Relaxed structures: AlP/AlAs on GaAs0.375P0.625(001)

Each layer is strained to the substrate's lattice, and an alloy is one quasirandom cell.

Bulk AlAs, strained in its (001) plane (AlAs), relaxed in r2SCAN+rVV10:
{"group": "I-4m2", "cell": {"a": 3.9, "c": 5.809}, "sites": [["Al", "2a", 0, 0, 0], ["As", "2d", 0, 0.5, 0.75]]}

A superlattice of the two layers (12 Al, 6 As and 6 P atoms), relaxed in r2SCAN:
24
Lattice="3.9004 0 0 0 3.9004 0 0 0 33.6556" pbc="T T T"
Al 0 0 0.698
P 1.95 0 2.05
Al 1.95 1.95 3.401
P 0 1.95 4.752
Al 0 0 6.103
P 1.95 0 7.455
Al 1.95 1.95 8.807
P 0 1.95 10.161
Al 0 0 11.514
P 1.95 0 12.869
Al 1.95 1.95 14.225
P 0 1.95 15.577
Al 0 0 16.935
As 1.95 0 18.388
Al 1.95 1.95 19.841
As 0 1.95 21.294
Al 0 0 22.747
As 1.95 0 24.2
Al 1.95 1.95 25.652
As 0 1.95 27.103
Al 0 0 28.554
As 1.95 0 30.004
Al 1.95 1.95 31.453
As 0 1.95 32.904
